Relaxed structures: P63/mmc WS2(0001) on P42/mnm NiF2(101)

6 cells of WS2(0001) on 2 of NiF2(101), with [1-100] along [10-1]; the film is strained by +1.0% and −2.8% in the plane and +1.0% along its normal. The learned potential PET-MAD placed the film on the substrate, for up to three pairs of terminations. DFT then relaxed up to 6 Å on each side of the interface, with the rest of the substrate held and the rest of the film rigid, and the same atoms of each slab alone.

The interface (64 F, 32 Ni, 48 S and 24 W atoms), relaxed in r2SCAN+rVV10:
168
Lattice="0 5.5389 0 -9.2369 0 0 0 0 57.6" pbc="T T F"
F -8.3 2.299 7.028
F -3.682 2.299 7.028
F -7.867 5.069 7.03
F -3.249 5.069 7.03
Ni -9.104 0.77 7.808
Ni -4.485 0.77 7.808
Ni -7.061 3.539 7.805
Ni -2.443 3.539 7.805
F -6.015 1.9 8.466
F -1.397 1.9 8.466
F -5.53 4.668 8.466
F -0.912 4.668 8.466
F -8.321 0.633 9.591
F -3.703 0.633 9.591
F -7.844 3.404 9.589
F -3.226 3.404 9.589
Ni -6.904 1.803 10.291
Ni -2.285 1.803 10.291
Ni -4.643 4.572 10.291
Ni -0.024 4.572 10.291
F -6.019 0.203 11.056
F -1.4 0.203 11.056
F -5.528 2.971 11.057
F -0.909 2.971 11.057
F -7.839 1.735 12.054
F -3.22 1.735 12.054
F -8.326 4.505 12.054
F -3.707 4.505 12.054
Ni -6.928 0.132 12.826
Ni -2.309 0.132 12.826
Ni -4.618 2.901 12.826
Ni 0 2.901 12.826
F -5.529 1.298 13.598
F -0.911 1.298 13.598
F -6.017 4.067 13.598
F -1.398 4.067 13.598
F -7.839 0.047 14.603
F -3.22 0.047 14.603
F -8.326 2.817 14.603
F -3.707 2.817 14.603
Ni -4.618 1.213 15.375
Ni 0 1.213 15.375
Ni -6.928 3.983 15.375
Ni -2.309 3.983 15.375
F -6.017 2.379 16.147
F -1.398 2.379 16.147
F -5.529 5.149 16.147
F -0.911 5.149 16.147
F -8.326 1.129 17.153
F -3.707 1.129 17.153
F -7.839 3.898 17.153
F -3.22 3.898 17.153
Ni -6.928 2.295 17.925
Ni -2.309 2.295 17.925
Ni -4.618 5.064 17.925
Ni 0 5.064 17.925
F -6.017 0.691 18.697
F -1.398 0.691 18.697
F -5.529 3.461 18.697
F -0.911 3.461 18.697
F -7.839 2.21 19.703
F -3.22 2.21 19.703
F -8.326 4.98 19.703
F -3.707 4.98 19.703
Ni -6.928 0.607 20.475
Ni -2.309 0.607 20.475
Ni -4.618 3.376 20.475
Ni 0 3.376 20.475
F -5.515 1.763 21.24
F -0.898 1.766 21.242
F -6.039 4.528 21.235
F -1.422 4.526 21.234
F -7.82 0.545 22.258
F -3.203 0.544 22.264
F -8.345 3.315 22.262
F -3.73 3.319 22.261
Ni -9.219 1.696 23.023
Ni -4.606 1.703 23.025
Ni -6.941 4.471 23.023
Ni -2.325 4.464 23.022
F -5.499 0.072 23.736
F -0.879 0.062 23.719
F -6.05 2.844 23.738
F -1.423 2.835 23.728
F -3.717 1.618 24.841
F -7.826 4.387 24.84
F -3.199 4.378 24.848
F -8.347 1.609 24.852
Ni -2.22 2.739 25.531
Ni -6.86 2.759 25.538
Ni -4.684 5.529 25.534
Ni -0.089 5.506 25.528
F -1.445 1.135 26.235
F -6.008 1.2 26.245
F -0.864 3.905 26.236
F -5.533 3.97 26.245
S -4.981 2.649 28.803
S -8.047 2.653 28.77
S -1.923 2.656 28.785
S -6.525 5.419 28.803
S -3.461 5.423 28.77
S -0.347 5.426 28.783
W -0.364 1.723 30.342
W -1.905 4.493 30.342
W -6.522 1.716 30.367
W -3.446 1.716 30.365
W -8.06 4.486 30.364
W -4.985 4.485 30.367
S -8.07 2.649 31.929
S -4.981 2.65 31.942
S -1.899 2.661 31.921
S -6.526 5.419 31.942
S -3.436 5.418 31.93
S -0.37 5.429 31.921
S -8.057 0.859 35.131
S -4.979 0.859 35.131
S -1.9 0.859 35.131
S -6.518 3.628 35.131
S -3.439 3.628 35.131
S -0.36 3.628 35.131
W -6.518 1.791 36.702
W -3.439 1.791 36.702
W -0.36 1.791 36.702
W -8.058 4.561 36.702
W -4.979 4.561 36.702
W -1.9 4.561 36.702
S -8.057 0.859 38.274
S -4.978 0.859 38.274
S -1.899 0.859 38.274
S -6.518 3.629 38.274
S -3.439 3.629 38.274
S -0.36 3.629 38.274
S -6.515 1.786 41.404
S -3.436 1.786 41.404
S -0.357 1.786 41.404
S -8.054 4.556 41.404
S -4.975 4.556 41.404
S -1.896 4.556 41.404
W -8.055 0.854 42.975
W -4.976 0.854 42.975
W -1.897 0.854 42.975
W -6.515 3.623 42.975
W -3.436 3.623 42.975
W -0.357 3.623 42.975
S -6.514 1.786 44.547
S -3.436 1.786 44.547
S -0.357 1.786 44.547
S -8.054 4.555 44.547
S -4.975 4.555 44.547
S -1.896 4.555 44.547
S -8.061 0.864 47.601
S -4.982 0.864 47.601
S -1.903 0.864 47.601
S -6.522 3.634 47.601
S -3.443 3.634 47.601
S -0.364 3.634 47.601
W -6.522 1.797 49.173
W -3.443 1.797 49.173
W -0.364 1.797 49.173
W -8.062 4.566 49.173
W -4.983 4.566 49.173
W -1.904 4.566 49.173
S -8.06 0.866 50.743
S -4.981 0.866 50.743
S -1.902 0.866 50.743
S -6.52 3.635 50.743
S -3.442 3.635 50.743
S -0.362 3.635 50.743

The strained slab of P63/mmc WS2(0001) alone (48 S and 24 W atoms), relaxed in r2SCAN+rVV10:
72
Lattice="0 5.5389 0 -9.2369 0 0 0 0 35.84" pbc="T T F"
S -8.056 2.632 6.92
S -4.977 2.632 6.92
S -1.899 2.632 6.92
S -6.517 5.402 6.92
S -3.438 5.402 6.92
S -0.359 5.402 6.92
W -6.517 1.698 8.493
W -3.438 1.698 8.493
W -0.359 1.698 8.493
W -8.056 4.468 8.492
W -4.978 4.468 8.492
W -1.899 4.468 8.492
S -8.057 2.633 10.064
S -4.977 2.633 10.064
S -1.899 2.633 10.064
S -6.517 5.402 10.063
S -3.438 5.402 10.064
S -0.359 5.402 10.064
S -8.052 0.827 13.19
S -4.973 0.827 13.19
S -1.894 0.827 13.19
S -6.513 3.596 13.19
S -3.434 3.596 13.19
S -0.355 3.596 13.19
W -6.513 1.759 14.762
W -3.434 1.759 14.762
W -0.355 1.759 14.762
W -8.052 4.529 14.762
W -4.973 4.529 14.762
W -1.895 4.529 14.762
S -8.052 0.828 16.333
S -4.973 0.828 16.333
S -1.894 0.828 16.333
S -6.513 3.597 16.333
S -3.434 3.597 16.333
S -0.355 3.597 16.333
S -6.51 1.755 19.463
S -3.431 1.755 19.463
S -0.352 1.755 19.463
S -8.049 4.524 19.463
S -4.97 4.524 19.463
S -1.891 4.524 19.463
W -8.049 0.822 21.034
W -4.97 0.822 21.034
W -1.891 0.822 21.034
W -6.51 3.592 21.034
W -3.431 3.592 21.034
W -0.352 3.592 21.034
S -6.509 1.754 22.606
S -3.43 1.754 22.606
S -0.351 1.754 22.606
S -8.049 4.524 22.606
S -4.97 4.524 22.606
S -1.891 4.524 22.606
S -8.056 0.832 25.66
S -4.977 0.832 25.66
S -1.898 0.832 25.66
S -6.517 3.602 25.66
S -3.438 3.602 25.66
S -0.359 3.602 25.66
W -6.517 1.765 27.232
W -3.438 1.765 27.232
W -0.359 1.765 27.232
W -8.057 4.535 27.232
W -4.978 4.535 27.232
W -1.899 4.535 27.232
S -8.055 0.834 28.802
S -4.976 0.834 28.802
S -1.897 0.834 28.802
S -6.515 3.604 28.802
S -3.436 3.604 28.802
S -0.357 3.604 28.802
